Relaxed structures: Fd-3m MgCu2(110) on Pm-3m PrHg(110)

2 cells of MgCu2(110) on 3 of PrHg(110), with [001] along [1-11]; the film is strained by −4.5% and −4.5% in the plane and +4.2% along its normal. The learned potential PET-MAD placed the film on the substrate, for up to three pairs of terminations. DFT then relaxed up to 6 Å on each side of the interface, with the rest of the substrate held and the rest of the film rigid, and the same atoms of each slab alone.

The strained slab of Fd-3m MgCu2(110) alone (40 Cu and 20 Mg atoms), relaxed in r2SCAN+rVV10:
60
Lattice="3.8251 5.4096 0 -7.6502 5.4096 0 0 0 25.6" pbc="T T F"
Cu -3.189 3.551 7.153
Cu 0.845 5.198 7.153
Cu -7.014 6.256 7.153
Cu -2.98 7.903 7.153
Mg -1.608 1.73 8.295
Cu 0.74 3.022 8.263
Mg -5.433 4.434 8.295
Cu -1.172 4.375 8.263
Cu -3.085 5.727 8.263
Mg -0.736 7.02 8.295
Cu -4.998 7.08 8.263
Mg -4.561 9.725 8.295
Cu -3.072 3.716 9.57
Cu 0.728 5.033 9.57
Cu -6.897 6.421 9.57
Cu -3.097 7.737 9.57
Cu 2.653 5.727 10.843
Cu 0.74 7.079 10.842
Cu -1.172 8.431 10.843
Cu -3.085 9.784 10.842
Mg -0.706 3.005 10.861
Mg -4.532 5.709 10.861
Mg -1.638 5.745 10.861
Mg -5.463 8.45 10.861
Cu -3.084 3.698 12.118
Cu 0.741 5.05 12.118
Cu -6.909 6.402 12.118
Cu -3.084 7.755 12.118
Mg -1.64 1.683 13.396
Cu 0.74 3.022 13.396
Mg -5.465 4.388 13.396
Cu -1.171 4.375 13.396
Cu -3.085 5.726 13.396
Cu -4.996 7.08 13.396
Mg -0.704 7.064 13.396
Mg -4.529 9.769 13.396
Cu -3.085 3.699 14.66
Cu 0.741 5.051 14.661
Cu -6.911 6.403 14.66
Cu -3.084 7.756 14.661
Mg -0.697 3.016 15.876
Mg -4.523 5.721 15.876
Mg -1.649 5.728 15.873
Cu 2.653 5.726 15.91
Cu 0.74 7.08 15.909
Mg -5.474 8.432 15.873
Cu -1.172 8.431 15.91
Cu -3.085 9.784 15.909
Cu 0.763 5.086 17.246
Cu -3.062 7.791 17.246
Cu -3.111 3.661 17.25
Cu -6.937 6.366 17.25
Mg -1.609 1.73 18.358
Cu 0.738 3.023 18.387
Mg -5.434 4.435 18.358
Cu -1.174 4.375 18.385
Cu -3.087 5.728 18.387
Mg -0.743 7.014 18.358
Cu -4.999 7.079 18.385
Mg -4.568 9.719 18.358

The interface (40 Cu, 15 Hg, 20 Mg and 15 Pr atoms), relaxed in r2SCAN+rVV10:
90
Lattice="3.8251 5.4096 0 -7.6502 5.4096 0 0 0 38.4" pbc="T T F"
Pr -3.829 5.393 6.606
Pr -0.003 5.393 6.606
Pr -3.828 10.802 6.606
Hg -1.915 2.689 6.795
Hg -5.741 8.098 6.795
Hg -1.915 8.098 6.795
Hg -5.73 5.41 9.28
Hg -1.905 5.41 9.28
Hg 1.92 5.41 9.28
Pr 0.002 2.701 9.52
Pr -3.823 8.111 9.52
Pr 0.002 8.111 9.52
Pr 0 0 12.236
Hg -1.913 2.705 12.236
Hg 1.913 2.705 12.236
Pr -3.825 5.41 12.236
Pr 0 5.41 12.236
Hg -1.913 8.114 12.236
Hg -5.786 5.671 14.748
Pr 0.166 7.97 14.905
Hg 1.968 5.321 15.012
Hg -1.884 5.407 14.967
Pr -3.555 8.238 14.95
Pr -0.004 2.781 15.084
Pr -4.225 4.991 17.31
Hg -5.468 8.107 17.399
Pr -0.036 0.044 17.819
Hg -1.795 2.948 17.855
Pr 0.037 5.728 17.941
Hg -2.398 7.831 17.959
Cu 0.527 2.676 19.303
Cu -2.722 5.328 19.421
Cu -3.264 3.037 20.23
Cu -5.193 4.422 20.151
Cu -1.41 1.59 20.308
Mg -4.7 7.059 20.306
Mg 2.023 4.436 20.627
Cu -7.044 5.781 20.569
Mg -1.718 7.241 20.68
Mg -0.896 4.312 20.788
Cu -3.371 4.988 21.743
Cu 0.572 6.505 21.743
Cu -3.212 9.162 21.729
Cu 0.492 2.364 21.779
Mg -5.653 5.788 23.039
Cu -1.389 5.75 23.043
Cu -3.289 7.103 22.984
Cu -5.186 8.459 22.997
Mg -1.87 3.039 23.143
Cu 0.556 4.421 23.077
Mg 2.93 5.742 23.085
Mg -0.912 8.459 23.133
Cu 0.549 2.375 24.318
Cu -3.304 5.095 24.317
Cu 0.518 6.431 24.328
Cu -3.306 9.119 24.329
Cu -1.386 1.7 25.607
Cu -3.299 3.052 25.607
Cu -5.211 4.405 25.607
Mg -0.919 4.389 25.607
Mg 1.971 4.418 25.607
Cu -7.125 5.756 25.607
Mg -4.744 7.094 25.607
Mg -1.854 7.123 25.607
Cu 0.532 2.384 26.858
Cu -3.293 5.089 26.858
Cu 0.525 6.434 26.869
Cu -3.3 9.138 26.869
Mg -1.861 3.058 28.095
Cu 0.528 4.411 28.126
Mg 2.901 5.734 28.113
Mg -5.686 5.763 28.095
Cu -1.383 5.761 28.13
Cu -3.298 7.115 28.126
Mg -0.924 8.439 28.113
Cu -5.208 8.466 28.13
Cu 0.513 2.364 29.361
Cu -3.312 5.069 29.361
Cu 0.514 6.417 29.442
Cu -3.312 9.121 29.442
Cu -1.398 1.698 30.643
Cu -3.299 3.043 30.639
Cu -5.223 4.403 30.643
Mg -0.928 4.381 30.642
Cu -7.124 5.748 30.639
Mg -4.753 7.086 30.642
Mg 2.015 4.484 30.672
Mg -1.81 7.189 30.672
Cu 0.613 2.503 31.747
Cu -3.212 5.208 31.747

The strained slab of Fd-3m MgCu2(110) alone (40 Cu and 20 Mg atoms), relaxed in r2SCAN+rVV10:
60
Lattice="3.8251 5.4096 0 -7.6502 5.4096 0 0 0 25.6" pbc="T T F"
Cu 0.591 2.437 6.615
Cu -3.234 5.142 6.615
Mg 2.023 4.463 7.631
Mg -1.802 7.168 7.631
Mg -0.924 4.352 7.739
Mg -4.749 7.056 7.739
Cu -1.41 1.659 7.759
Cu -3.301 2.996 7.759
Cu -5.235 4.364 7.759
Cu -7.126 5.701 7.759
Cu 0.49 6.351 8.907
Cu -3.335 9.056 8.907
Cu 0.524 2.343 8.982
Cu -3.301 5.047 8.982
Mg -1.866 3.02 10.271
Cu 0.522 4.364 10.269
Mg -5.691 5.725 10.271
Cu -1.394 5.719 10.269
Mg 2.893 5.692 10.254
Cu -3.303 7.069 10.269
Cu -5.219 8.424 10.269
Mg -0.933 8.397 10.254
Cu 0.516 2.329 11.52
Cu -3.31 5.034 11.52
Cu 0.529 6.406 11.5
Cu -3.296 9.111 11.5
Cu -1.392 1.66 12.802
Cu -3.306 3.012 12.802
Mg -0.925 4.349 12.802
Cu -5.217 4.365 12.802
Mg 1.964 4.378 12.802
Cu -7.131 5.716 12.802
Mg -4.75 7.054 12.802
Mg -1.861 7.083 12.802
Cu 0.525 2.344 14.052
Cu -3.3 5.049 14.052
Cu 0.519 6.394 14.064
Cu -3.307 9.098 14.064
Mg -1.867 3.018 15.289
Cu 0.521 4.371 15.321
Mg -5.692 5.723 15.289
Cu -1.389 5.721 15.324
Mg 2.894 5.694 15.308
Cu -3.304 7.075 15.321
Cu -5.214 8.425 15.324
Mg -0.931 8.399 15.308
Cu 0.507 2.324 16.555
Cu -3.318 5.029 16.555
Cu 0.508 6.377 16.637
Cu -3.318 9.082 16.637
Cu -1.405 1.658 17.838
Cu -3.305 3.003 17.834
Mg -0.934 4.341 17.837
Cu -5.23 4.363 17.838
Cu -7.13 5.708 17.834
Mg -4.759 7.046 17.837
Mg 2.009 4.444 17.867
Mg -1.816 7.149 17.867
Cu 0.607 2.463 18.942
Cu -3.218 5.168 18.942

The interface (40 Cu, 15 Hg, 20 Mg and 15 Pr atoms), relaxed in r2SCAN+rVV10:
90
Lattice="3.8251 5.4096 0 -7.6502 5.4096 0 0 0 38.4" pbc="T T F"
Pr -3.829 5.393 6.754
Pr -0.003 5.393 6.754
Pr -3.828 10.802 6.754
Hg -1.915 2.689 6.943
Hg -5.741 8.098 6.943
Hg -1.915 8.098 6.943
Hg -5.73 5.41 9.428
Hg -1.905 5.41 9.428
Hg 1.92 5.41 9.428
Pr 0.002 2.701 9.668
Pr -3.823 8.111 9.668
Pr 0.002 8.111 9.668
Pr 0 0 12.384
Hg -1.913 2.705 12.384
Hg 1.913 2.705 12.384
Pr -3.825 5.41 12.384
Pr 0 5.41 12.384
Hg -1.913 8.114 12.384
Pr -3.818 2.758 15.047
Hg 1.956 5.445 15.04
Hg -5.787 5.451 15.043
Pr 0.004 2.8 15.136
Hg -1.903 5.463 15.07
Pr -3.837 8.105 15.136
Hg 1.897 2.816 17.825
Hg -1.689 2.898 17.828
Pr -3.859 5.239 17.835
Pr 0.069 5.801 17.837
Hg -2.094 8.137 17.812
Pr 0.005 0.084 17.878
Cu -3.808 2.843 19.978
Cu -1.867 1.464 20.178
Cu -5.749 4.22 20.167
Mg -1.474 4.152 20.411
Mg -5.322 6.86 20.436
Mg -2.321 6.947 20.408
Mg 1.531 4.238 20.451
Cu 0.021 0.143 20.661
Cu -3.827 4.826 21.486
Cu 0.032 6.278 21.49
Cu -0.045 2.225 21.63
Cu -3.746 8.879 21.626
Cu -1.897 5.554 22.844
Cu 1.93 2.85 22.878
Mg -2.378 2.869 22.883
Cu 0.03 4.245 22.869
Cu -3.824 6.862 22.865
Mg -1.416 8.24 22.88
Mg -6.179 5.556 22.957
Mg 2.388 5.554 22.957
Cu -3.802 4.855 24.13
Cu 0.009 6.255 24.131
Cu 0.019 2.203 24.172
Cu -3.809 8.906 24.17
Cu 0.016 0.145 25.434
Cu -1.896 1.498 25.434
Cu -3.81 2.85 25.434
Cu -5.721 4.203 25.434
Mg -1.429 4.188 25.434
Mg 1.46 4.217 25.434
Mg -5.254 6.892 25.434
Mg -2.365 6.921 25.434
Cu 0.021 2.182 26.688
Cu -3.804 4.886 26.688
Cu 0.009 6.226 26.688
Cu -3.816 8.931 26.688
Mg -2.368 2.86 27.924
Mg 2.398 5.542 27.926
Mg -6.193 5.565 27.924
Mg -1.427 8.247 27.926
Cu 1.928 2.85 27.96
Cu 0.016 4.204 27.958
Cu -1.897 5.555 27.96
Cu -3.81 6.909 27.958
Cu -0.009 2.146 29.207
Cu -3.834 4.851 29.207
Cu 0.036 6.262 29.209
Cu -3.79 8.966 29.209
Mg -1.463 4.146 30.447
Mg 1.487 4.259 30.444
Mg -5.288 6.851 30.447
Mg -2.338 6.964 30.444
Cu 0.016 0.146 30.546
Cu -1.898 1.496 30.548
Cu -3.809 2.851 30.546
Cu -5.723 4.201 30.548
Cu 0.142 2.361 31.612
Cu -3.683 5.066 31.612
Cu -0.119 6.049 31.612
Cu -3.944 8.754 31.612

The strained slab of Fd-3m MgCu2(110) alone (40 Cu and 20 Mg atoms), relaxed in r2SCAN+rVV10:
60
Lattice="3.8251 5.4096 0 -7.6502 5.4096 0 0 0 25.6" pbc="T T F"
Cu 0.019 0.169 7.19
Cu -1.893 1.522 7.189
Cu -3.806 2.874 7.189
Cu -5.719 4.226 7.19
Mg -1.462 4.16 7.16
Mg 1.5 4.293 7.159
Mg -5.287 6.865 7.16
Mg -2.325 6.997 7.16
Cu 0.052 2.245 8.299
Cu -3.773 4.95 8.299
Cu -0.014 6.208 8.299
Cu -3.839 8.912 8.299
Mg -2.365 2.883 9.673
Cu 1.932 2.874 9.675
Cu 0.02 4.226 9.675
Mg -6.19 5.588 9.673
Cu -1.893 5.579 9.675
Mg 2.404 5.569 9.673
Cu -3.806 6.931 9.675
Mg -1.422 8.274 9.673
Cu 0.01 2.184 10.903
Cu -3.815 4.888 10.903
Cu 0.03 6.269 10.903
Cu -3.795 8.973 10.903
Cu 0.02 0.169 12.207
Cu -1.892 1.522 12.207
Cu -3.805 2.874 12.207
Cu -5.717 4.227 12.207
Mg -1.425 4.211 12.207
Mg 1.465 4.24 12.207
Mg -5.25 6.916 12.207
Mg -2.36 6.945 12.207
Cu 0.025 2.205 13.461
Cu -3.8 4.91 13.461
Cu 0.013 6.25 13.461
Cu -3.812 8.955 13.461
Mg -2.364 2.884 14.698
Cu 1.932 2.874 14.734
Cu 0.02 4.228 14.732
Mg -6.189 5.589 14.698
Cu -1.893 5.579 14.734
Mg 2.402 5.566 14.7
Cu -3.805 6.932 14.732
Mg -1.423 8.271 14.7
Cu -0.004 2.169 15.981
Cu -3.829 4.874 15.981
Cu 0.04 6.285 15.983
Cu -3.785 8.99 15.983
Mg -1.459 4.17 17.22
Mg 1.491 4.283 17.217
Mg -5.284 6.875 17.22
Mg -2.334 6.988 17.217
Cu 0.02 0.17 17.32
Cu -1.893 1.52 17.321
Cu -3.805 2.875 17.32
Cu -5.719 4.225 17.321
Cu 0.146 2.385 18.385
Cu -3.679 5.089 18.385
Cu -0.115 6.072 18.386
Cu -3.94 8.777 18.386
